Relaxed surfaces of Ir3Si2 (Pnma)

Miller indices refer to the conventional cell with roughly a = 6.8 Å, b = 5.5 Å, c = 7.8 Å. A slab's termination, or an adsorbate's site, needn't be the most stable one. Unless it was free, the lattice is the bulk crystal's, which may come from another functional.

A (201) slab (48 Ir and 32 Si atoms), relaxed in r2SCAN with the first 30 atoms held:
80
Lattice="5.4198 0 0 0 17.0964 0 0 0 26.6327" pbc="T T F"
Si 4.065 5.741 11.249
Si 1.355 1.579 11.5
Ir 0.021 3.793 11.67
Ir 2.689 3.793 11.67
Ir 1.355 6.21 11.7
Ir 4.065 8.063 11.759
Ir 2.731 10.481 11.789
Ir 5.399 10.481 11.789
Si 4.065 12.694 11.959
Si 1.355 8.532 12.21
Ir 1.355 12.715 12.608
Si 1.355 15.095 12.669
Ir 2.731 17.058 12.665
Ir 5.399 17.058 12.665
Si 4.065 2.476 13.125
Si 1.355 4.661 13.508
Ir 0.021 7.175 13.967
Ir 2.689 7.175 13.967
Si 4.065 9.138 13.964
Ir 4.065 11.518 14.024
Si 4.065 15.701 14.423
Si 1.355 11.539 14.674
Ir 0.021 13.752 14.844
Ir 2.689 13.752 14.844
Ir 4.065 0.926 14.933
Ir 1.355 16.17 14.873
Ir 2.731 3.344 14.963
Ir 5.399 3.344 14.963
Si 4.065 5.557 15.132
Si 1.355 1.395 15.384
Si 1.355 2.043 7.273
Ir 0.006 4.191 7.61
Ir 2.704 4.191 7.61
Si 4.065 6.17 7.758
Ir 4.065 8.646 7.853
Si 1.355 8.828 8.209
Ir 0.027 10.943 8.361
Ir 2.683 10.943 8.361
Si 4.065 12.905 8.389
Ir 2.73 0.516 8.547
Ir 5.4 0.516 8.547
Si 4.065 2.578 8.573
Ir 1.355 13.305 8.575
Ir 4.065 15.267 8.619
Si 1.355 15.655 8.912
Si 1.355 5.132 9.385
Ir 1.355 2.754 9.538
Ir 0.004 7.079 9.512
Ir 2.706 7.079 9.512
Si 4.065 9.777 9.923
Si 1.355 11.677 10.245
Ir 4.065 1.548 10.754
Ir 0.022 14.287 10.786
Ir 2.688 14.287 10.786
Si 4.065 16.242 10.82
Si 1.355 7.991 15.813
Ir 2.732 9.946 15.846
Ir 5.398 9.946 15.846
Ir 1.355 5.589 15.878
Si 4.065 12.556 16.387
Si 1.355 14.456 16.709
Ir 2.714 0.058 17.121
Ir 5.416 0.058 17.121
Ir 4.065 4.382 17.094
Si 4.065 2.005 17.248
Si 4.065 8.578 17.72
Ir 1.355 8.966 18.014
Si 1.355 4.559 18.06
Ir 0.02 6.62 18.086
Ir 2.69 6.62 18.086
Ir 4.065 10.928 18.058
Si 1.355 11.328 18.244
Ir 2.737 13.29 18.272
Ir 5.393 13.29 18.272
Si 4.065 15.405 18.424
Ir 1.355 15.587 18.78
Si 1.355 0.966 18.875
Ir 2.716 2.945 19.022
Ir 5.414 2.945 19.022
Si 4.065 5.094 19.359

A (210) slab (48 Ir and 32 Si atoms), relaxed in r2SCAN with the first 30 atoms held:
80
Lattice="7.8106 0 0 0 12.8748 0 0 0 25.2309" pbc="T T F"
Si 6.731 0.598 10.484
Si 4.985 7.035 10.484
Si 4.826 3.756 10.578
Si 6.89 10.194 10.578
Ir 3.031 5.343 10.652
Ir 0.874 11.781 10.652
Ir 6.976 3.204 11.439
Ir 4.74 9.642 11.439
Ir 4.779 1.536 11.569
Ir 6.936 7.974 11.569
Ir 0.874 1.152 12.092
Ir 3.031 7.59 12.092
Ir 0.834 5.922 12.222
Ir 3.071 12.359 12.222
Ir 4.779 3.783 13.009
Ir 6.936 10.22 13.009
Si 2.985 5.37 13.083
Si 0.92 11.807 13.083
Si 2.826 2.091 13.177
Si 1.08 8.528 13.177
Si 6.731 5.161 13.409
Si 4.985 11.598 13.409
Si 6.89 1.882 13.503
Si 4.826 8.319 13.503
Ir 0.874 3.469 13.577
Ir 3.031 9.906 13.577
Ir 4.74 1.33 14.364
Ir 6.976 7.767 14.364
Ir 4.779 6.1 14.494
Ir 6.936 12.537 14.494
Si 0.621 1.887 7.067
Si 3.285 8.324 7.067
Si 7.107 5.55 7.619
Si 4.609 11.987 7.619
Ir 2.948 0.782 7.688
Si 4.793 2.53 7.705
Ir 0.958 7.219 7.688
Si 6.923 8.967 7.705
Ir 6.367 0.88 7.886
Ir 5.349 7.317 7.886
Si 2.775 5.748 8.051
Si 1.13 12.186 8.051
Ir 4.853 4.731 8.402
Ir 6.863 11.168 8.402
Ir 7.241 3.411 8.534
Ir 4.475 9.849 8.534
Ir 2.932 3.045 9.186
Ir 0.974 9.482 9.186
Ir 0.87 1.345 9.397
Ir 3.035 7.782 9.397
Ir 6.887 5.669 10.047
Ir 4.829 12.106 10.047
Si 3.052 0.835 10.132
Si 0.854 7.273 10.132
Si 1.035 4.03 10.261
Si 2.87 10.468 10.261
Ir 0.832 5.698 15.01
Ir 3.073 12.135 15.01
Ir 3.091 3.984 15.108
Ir 0.815 10.421 15.108
Si 0.669 3.358 15.842
Si 3.237 9.796 15.842
Ir 6.103 1.387 16.6
Ir 5.613 7.824 16.6
Ir 3.221 1.317 16.676
Ir 0.684 7.754 16.676
Si 6.953 5.933 16.775
Si 4.763 12.37 16.775
Ir 4.444 5.495 17.031
Ir 7.272 11.933 17.031
Si 4.606 3.197 17.16
Si 7.11 9.634 17.16
Si 2.036 5.917 17.264
Si 1.87 12.355 17.264
Ir 0.67 1.547 17.355
Ir 3.235 7.985 17.355
Ir 6.945 3.759 17.519
Ir 4.771 10.196 17.519
Ir 2.191 3.668 17.623
Ir 1.715 10.106 17.623
